Relaxed surfaces of FeIrB2O6 (R-3)

Miller indices refer to the conventional cell with roughly a = 4.7 Å, c = 14.5 Å. A slab's termination, or an adsorbate's site, needn't be the most stable one. Unless it was free, the lattice is the bulk crystal's, which may come from another functional.

A (0001) slab with H2O added as an adsorbate (16 B, 8 Fe, 2 H, 8 Ir and 49 O atoms, net moment 2 μB), relaxed in r2SCAN+U with the first 22 atoms held:
83
Lattice="4.669 8.0869 0 -4.669 8.0869 0 0 0 24.0013" pbc="T T F"
Fe -2.343 6.849 6.509
Fe 2.33 6.847 6.51
O -0.509 6.612 6.936
O -0.501 14.702 6.926
O 1.387 5.264 7.041
O 1.499 8.448 7.009
O -3.169 8.451 7.014
O 1.389 13.344 7.03
B 0.008 5.329 7.104
O -0.993 9.404 7.12
O 3.675 9.407 7.127
B -2.319 9.555 7.136
B 2.349 9.553 7.133
B 0.01 13.417 7.099
O -2.961 10.767 7.179
O 1.703 10.763 7.175
O -0.715 4.223 7.258
O -0.717 12.315 7.26
Ir -0.027 8.114 8.297
Ir 4.643 8.115 8.297
Ir -2.328 12.123 8.335
Ir 2.339 12.119 8.329
O 0.665 1.505 9.536
B -0.01 2.699 9.51
O -1.639 5.554 9.533
O 3.025 5.555 9.543
O -3.715 6.719 9.53
B -2.345 6.738 9.54
O 0.951 6.719 9.535
B 2.319 6.742 9.542
O -1.669 7.932 9.547
O 2.996 7.935 9.541
O 0.666 9.592 9.539
B -0.01 10.786 9.512
O -1.385 2.703 9.558
O 0.688 3.886 9.551
O -1.385 10.788 9.562
O 0.685 11.974 9.554
Fe -2.358 9.421 10.74
Fe 2.316 9.428 10.737
Fe 0.013 5.395 10.765
Fe 0.011 13.494 10.758
O -3.006 5.243 11.945
O 1.639 2.838 11.95
B -2.334 4.047 11.988
O -0.96 4.043 11.951
B 2.323 4.032 11.992
O 1.64 5.218 11.97
O -0.657 6.885 11.965
O -3.303 8.111 11.964
B 0.017 8.077 11.963
O 1.388 8.096 11.964
B 4.664 8.09 11.959
O -0.69 9.263 11.969
O 3.967 9.28 11.96
O 1.637 10.945 11.95
O -0.97 12.139 11.962
O -0.682 14.984 11.951
Ir -0.018 2.7 13.181
Ir -2.32 6.724 13.187
Ir 2.351 6.704 13.204
Ir -0.019 10.793 13.161
O -1.636 10.592 14.241
O 0.607 4.067 14.338
O 3.045 10.625 14.253
O 0.599 12.209 14.27
B -0.037 13.415 14.33
B -0.033 5.28 14.376
O -1.358 5.449 14.397
O 2.912 8.232 14.447
B -2.377 9.492 14.403
B 2.351 9.486 14.354
O 0.964 9.563 14.444
O 0.751 14.558 14.367
O 0.829 6.382 14.508
O -3.754 9.54 14.473
O -1.376 13.554 14.511
O -1.852 8.208 14.579
Fe -0.005 7.998 14.952
Fe 0.033 16.073 15.326
H 3.248 6.242 16.014
O 3.595 6.862 16.731
H -0.629 14.387 17.373

A (0001) slab with H2O added as an adsorbate (16 B, 8 Fe, 2 H, 8 Ir and 49 O atoms), relaxed in r2SCAN+U with the first 22 atoms held:
83
Lattice="4.669 8.0869 0 -4.669 8.0869 0 0 0 24.0013" pbc="T T F"
Fe -2.343 6.849 6.509
Fe 2.33 6.847 6.51
O -0.509 6.612 6.936
O -0.501 14.702 6.926
O 1.387 5.264 7.041
O 1.499 8.448 7.009
O -3.169 8.451 7.014
O 1.389 13.344 7.03
B 0.008 5.329 7.104
O -0.993 9.404 7.12
O 3.675 9.407 7.127
B -2.319 9.555 7.136
B 2.349 9.553 7.133
B 0.01 13.417 7.099
O -2.961 10.767 7.179
O 1.703 10.763 7.175
O -0.715 4.223 7.258
O -0.717 12.315 7.26
Ir -0.027 8.114 8.297
Ir 4.643 8.115 8.297
Ir -2.328 12.123 8.335
Ir 2.339 12.119 8.329
O 0.664 1.505 9.538
B -0.01 2.699 9.51
O -1.64 5.551 9.535
O 3.025 5.555 9.543
O -3.715 6.718 9.532
B -2.346 6.738 9.54
O 0.952 6.719 9.536
B 2.32 6.743 9.543
O -1.67 7.931 9.546
O 2.997 7.935 9.541
O 0.665 9.593 9.539
B -0.011 10.787 9.511
O 0.684 11.975 9.549
O -1.386 2.702 9.557
O 0.687 3.886 9.552
O -1.386 10.788 9.561
Fe -2.358 9.42 10.741
Fe 2.315 9.427 10.737
Fe 0.013 5.397 10.763
Fe 0.011 13.493 10.759
O -3.004 5.242 11.947
O 1.634 10.945 11.944
O 1.637 2.841 11.951
B -2.335 4.044 11.988
O -0.96 4.041 11.952
B 2.322 4.035 11.99
O 1.642 5.222 11.971
O -0.659 6.884 11.961
O -3.302 8.108 11.969
B 0.014 8.076 11.96
O 1.384 8.098 11.965
B 4.667 8.089 11.967
O -0.697 9.26 11.964
O 3.967 9.279 11.961
O -0.971 12.138 11.954
O -0.679 14.984 11.954
Ir -0.022 2.704 13.176
Ir -2.317 6.718 13.194
Ir 2.354 6.71 13.206
Ir -0.024 10.792 13.155
O -1.638 10.591 14.243
O 3.036 10.632 14.247
O 0.612 4.067 14.333
O 0.609 12.202 14.255
B -0.02 13.412 14.328
B -0.025 5.281 14.379
O -1.351 5.445 14.397
B -2.37 9.488 14.397
B 2.335 9.499 14.361
O 0.951 9.571 14.448
O 0.778 14.538 14.396
O 0.835 6.383 14.514
O 2.895 8.245 14.461
O -3.751 9.538 14.465
O -1.364 13.554 14.501
O -1.849 8.206 14.577
Fe -0.003 7.997 14.96
Fe 0.013 16.112 15.284
H 3.318 6.207 16.021
O 3.694 6.836 16.717
H -0.467 14.373 17.322

A (0001) slab with H2O added as an adsorbate (16 B, 8 Fe, 2 H, 8 Ir and 49 O atoms, net moment 2 μB), relaxed in r2SCAN+U with the first 22 atoms held:
83
Lattice="4.669 8.0869 0 -4.669 8.0869 0 0 0 24.0013" pbc="T T F"
Fe -2.343 6.849 6.509
Fe 2.33 6.847 6.51
O -0.509 6.612 6.936
O -0.501 14.702 6.926
O 1.387 5.264 7.041
O 1.499 8.448 7.009
O -3.169 8.451 7.014
O 1.389 13.344 7.03
B 0.008 5.329 7.104
O -0.993 9.404 7.12
O 3.675 9.407 7.127
B -2.319 9.555 7.136
B 2.349 9.553 7.133
B 0.01 13.417 7.099
O -2.961 10.767 7.179
O 1.703 10.763 7.175
O -0.715 4.223 7.258
O -0.717 12.315 7.26
Ir -0.027 8.114 8.297
Ir 4.643 8.115 8.297
Ir -2.328 12.123 8.335
Ir 2.339 12.119 8.329
O 0.668 1.504 9.534
B -0.008 2.697 9.508
O 0.688 3.884 9.55
O -1.64 5.554 9.531
O 3.024 5.556 9.543
O -3.716 6.718 9.529
B -2.346 6.738 9.538
O 0.949 6.718 9.534
B 2.318 6.744 9.542
O -1.669 7.931 9.548
O 2.994 7.936 9.54
O 0.666 9.592 9.54
B -0.01 10.786 9.514
O -1.383 2.703 9.555
O -1.385 10.789 9.566
O 0.684 11.975 9.553
Fe -2.354 9.42 10.744
Fe 2.318 9.438 10.737
Fe 0.01 5.389 10.76
Fe 0.011 13.493 10.76
O -3 5.25 11.937
O 3.986 6.904 11.946
O 3.97 9.289 11.949
O -3.03 10.921 11.949
O 1.636 10.948 11.939
B -0.005 0.009 11.963
B -2.335 4.048 11.99
O -0.959 4.044 11.954
B 2.314 4.031 11.988
O 1.627 5.214 11.962
O -0.664 6.878 11.973
O -3.304 8.11 11.965
B 0.012 8.068 11.967
O 1.386 8.081 11.964
O -0.695 9.25 11.969
O -0.98 12.149 11.976
Ir -0.02 2.704 13.182
Ir -2.324 6.73 13.191
Ir 2.344 6.717 13.187
Ir -0.028 10.787 13.154
O 3.041 10.645 14.248
O 0.634 12.256 14.198
O 0.619 4.083 14.325
B 2.353 9.498 14.333
O -1.64 10.596 14.264
B -0.027 5.292 14.366
O -1.354 5.451 14.374
O 2.945 8.259 14.366
B -2.377 9.49 14.399
O 0.969 9.565 14.437
B 0.054 13.444 14.355
O 0.758 14.61 14.367
O 0.826 6.404 14.498
O -3.758 9.519 14.459
O -1.834 8.21 14.554
O -1.357 13.581 14.581
Fe 0.001 8.02 15
Fe 4.646 8.066 15.444
H 3.213 5.959 15.471
O 3.742 7.014 16.725
H -0.501 14.714 17.493

A (0001) slab with NH3 added as an adsorbate (16 B, 8 Fe, 3 H, 8 Ir, 1 N and 48 O atoms, net moment 16 μB), relaxed in r2SCAN+U with the first 22 atoms held:
84
Lattice="4.669 8.0869 0 -4.669 8.0869 0 0 0 24.0013" pbc="T T F"
Fe -2.343 6.849 6.509
Fe 2.33 6.847 6.51
O -0.509 6.612 6.936
O -0.501 14.702 6.926
O 1.387 5.264 7.041
O 1.499 8.448 7.009
O -3.169 8.451 7.014
O 1.389 13.344 7.03
B 0.008 5.329 7.104
O -0.993 9.404 7.12
O 3.675 9.407 7.127
B -2.319 9.555 7.136
B 2.349 9.553 7.133
B 0.01 13.417 7.099
O -2.961 10.767 7.179
O 1.703 10.763 7.175
O -0.715 4.223 7.258
O -0.717 12.315 7.26
Ir -0.027 8.114 8.297
Ir 4.643 8.115 8.297
Ir -2.328 12.123 8.335
Ir 2.339 12.119 8.329
O 0.644 1.516 9.497
O -1.397 2.716 9.523
B -0.027 2.707 9.503
O -1.622 5.544 9.548
O 3.023 5.551 9.522
O -3.701 6.719 9.491
B -2.322 6.743 9.522
O 0.931 6.711 9.525
B 2.313 6.737 9.526
O -1.665 7.929 9.475
O 2.981 7.917 9.477
O 0.651 9.583 9.497
O -1.386 10.8 9.525
B -0.022 10.772 9.486
O 0.692 11.962 9.537
O 0.682 3.905 9.565
Fe -0.005 5.392 10.704
Fe -2.347 9.433 10.716
Fe 2.322 9.436 10.716
Fe 0.006 13.471 10.716
O 1.629 2.863 11.92
B -2.334 4.048 11.924
B 2.304 4.045 11.923
O -0.952 4.079 11.873
O -3.022 5.243 11.906
O 1.623 5.251 11.868
O -0.68 6.871 11.861
B -4.661 8.091 11.92
O -3.296 8.073 11.935
B 0.007 8.072 11.908
O 1.377 8.077 11.938
O -0.673 9.265 11.945
O 3.982 9.274 11.936
O 1.647 10.958 11.943
O -0.984 12.152 11.92
O -0.683 14.98 11.915
Ir -0.016 2.717 13.085
Ir -2.321 6.714 13.114
Ir 2.33 6.72 13.104
Ir -0.022 10.797 13.114
O 0.604 4.134 14.216
B -0.027 5.333 14.246
O -1.628 10.609 14.22
O 3.061 10.616 14.232
O 0.771 6.475 14.328
B -2.35 9.491 14.287
B 2.327 9.512 14.296
O 0.583 12.213 14.253
B -0.039 13.42 14.292
O -1.378 13.587 14.341
O -1.373 5.484 14.361
O -1.796 8.226 14.397
O 2.884 8.226 14.384
O -3.74 9.548 14.358
O 0.948 9.549 14.394
O 0.796 14.551 14.391
Fe -0.016 16.124 15.011
Fe 0.016 8.059 15.197
H -1.356 6.294 16.263
N -0.798 6.949 16.83
H -0.147 6.396 17.378
H -1.417 7.431 17.471

A (0001) slab with NH3 added as an adsorbate (16 B, 8 Fe, 3 H, 8 Ir, 1 N and 48 O atoms), relaxed in r2SCAN+U with the first 22 atoms held:
84
Lattice="4.669 8.0869 0 -4.669 8.0869 0 0 0 24.0013" pbc="T T F"
Fe -2.343 6.849 6.509
Fe 2.33 6.847 6.51
O -0.509 6.612 6.936
O -0.501 14.702 6.926
O 1.387 5.264 7.041
O 1.499 8.448 7.009
O -3.169 8.451 7.014
O 1.389 13.344 7.03
B 0.008 5.329 7.104
O -0.993 9.404 7.12
O 3.675 9.407 7.127
B -2.319 9.555 7.136
B 2.349 9.553 7.133
B 0.01 13.417 7.099
O -2.961 10.767 7.179
O 1.703 10.763 7.175
O -0.715 4.223 7.258
O -0.717 12.315 7.26
Ir -0.027 8.114 8.297
Ir 4.643 8.115 8.297
Ir -2.328 12.123 8.335
Ir 2.339 12.119 8.329
O 0.663 1.506 9.538
B -0.012 2.7 9.51
O -1.644 5.552 9.539
O 3.029 5.554 9.54
O -3.717 6.718 9.534
B -2.348 6.74 9.54
O 0.953 6.719 9.534
B 2.322 6.74 9.542
O -1.672 7.933 9.54
O 2.999 7.932 9.547
O 0.665 9.592 9.537
B -0.009 10.785 9.509
O 0.687 11.972 9.55
O -1.388 2.701 9.559
O 0.684 3.888 9.55
O -1.385 10.789 9.558
Fe -2.355 9.426 10.736
Fe 2.31 9.422 10.74
Fe 0.009 5.405 10.758
Fe 0.017 13.485 10.764
O 1.636 2.857 11.948
O -0.966 4.043 11.949
O 1.663 5.24 11.948
O -0.682 6.897 11.95
B 2.333 4.044 11.989
B -4.656 8.081 11.955
O -3.286 8.107 11.961
B -0.003 8.087 11.964
O 1.367 8.105 11.969
O -0.702 9.278 11.961
O 3.969 9.264 11.964
O 1.637 10.93 11.953
O -0.96 12.13 11.954
B 2.327 12.121 11.992
O 1.648 13.31 11.971
O -0.657 14.973 11.961
Ir -0.02 2.704 13.161
Ir -2.312 6.712 13.205
Ir 2.351 6.715 13.193
Ir -0.022 10.789 13.174
O -1.632 10.626 14.25
O 3.032 10.584 14.246
O 0.617 4.099 14.275
B -0.027 5.312 14.313
O 0.609 12.149 14.337
O -1.364 5.431 14.433
O 0.774 6.44 14.388
B -2.328 9.492 14.368
B 2.293 9.486 14.395
B -0.021 13.365 14.386
O -1.346 13.542 14.412
O -1.771 8.237 14.484
O 0.914 9.536 14.458
O -3.714 9.565 14.453
O 0.847 14.462 14.527
O 2.809 8.202 14.582
Fe -0.012 16.074 14.92
Fe 0.035 8.007 15.292
H -1.327 6.235 16.323
N -0.797 6.899 16.905
H -0.165 6.364 17.487
H -1.45 7.38 17.511

A (0001) slab (16 B, 8 Fe, 8 Ir and 48 O atoms, net moment 2 μB), relaxed in r2SCAN+U with the first 22 atoms held:
80
Lattice="4.669 8.0869 0 -4.669 8.0869 0 0 0 24.0013" pbc="T T F"
Fe -2.343 6.849 6.509
Fe 2.33 6.847 6.51
O -0.509 6.612 6.936
O -0.501 14.702 6.926
O 1.387 5.264 7.041
O 1.499 8.448 7.009
O -3.169 8.451 7.014
O 1.389 13.344 7.03
B 0.008 5.329 7.104
O -0.993 9.404 7.12
O 3.675 9.407 7.127
B -2.319 9.555 7.136
B 2.349 9.553 7.133
B 0.01 13.417 7.099
O -2.961 10.767 7.179
O 1.703 10.763 7.175
O -0.715 4.223 7.258
O -0.717 12.315 7.26
Ir -0.027 8.114 8.297
Ir 4.643 8.115 8.297
Ir -2.328 12.123 8.335
Ir 2.339 12.119 8.329
O 0.664 1.507 9.537
B -0.012 2.701 9.51
O -1.64 5.554 9.537
O 3.027 5.554 9.542
O -3.716 6.719 9.534
B -2.346 6.739 9.54
O 0.952 6.719 9.535
B 2.321 6.741 9.542
O -1.671 7.933 9.543
O 2.998 7.933 9.544
O 0.665 9.592 9.537
B -0.01 10.786 9.509
O -1.387 2.702 9.558
O 0.686 3.888 9.552
O -1.386 10.786 9.556
O 0.686 11.973 9.553
Fe -2.357 9.424 10.738
Fe 2.31 9.425 10.739
Fe 0.015 5.401 10.764
Fe 0.013 13.49 10.762
O 1.639 2.853 11.95
O -0.957 4.038 11.943
O -0.957 12.125 11.944
B -2.332 4.04 11.991
O -3.008 5.234 11.963
O 1.661 5.234 11.966
O -0.674 6.892 11.958
B -4.667 8.086 11.96
O -3.298 8.108 11.965
B 0.002 8.085 11.96
O 1.371 8.108 11.966
O -0.703 9.272 11.961
O 3.965 9.273 11.961
O 1.64 10.939 11.951
B -2.332 12.127 11.993
O -0.674 14.98 11.96
Ir -0.014 2.704 13.167
Ir -2.318 6.711 13.205
Ir 2.35 6.712 13.207
Ir -0.014 10.791 13.168
O -1.627 10.598 14.242
O 3.043 10.598 14.243
O 0.622 4.059 14.323
O 0.621 12.147 14.322
B -0.024 5.27 14.365
O -1.351 5.413 14.37
B -2.351 9.494 14.4
B 2.318 9.495 14.401
B -0.025 13.357 14.365
O -1.352 13.503 14.373
O 0.823 6.376 14.492
O -3.73 9.563 14.462
O 0.939 9.564 14.463
O 0.823 14.464 14.491
O -1.839 8.209 14.576
O 2.829 8.21 14.578
Fe 0 7.979 14.996
Fe -0.001 16.066 14.996
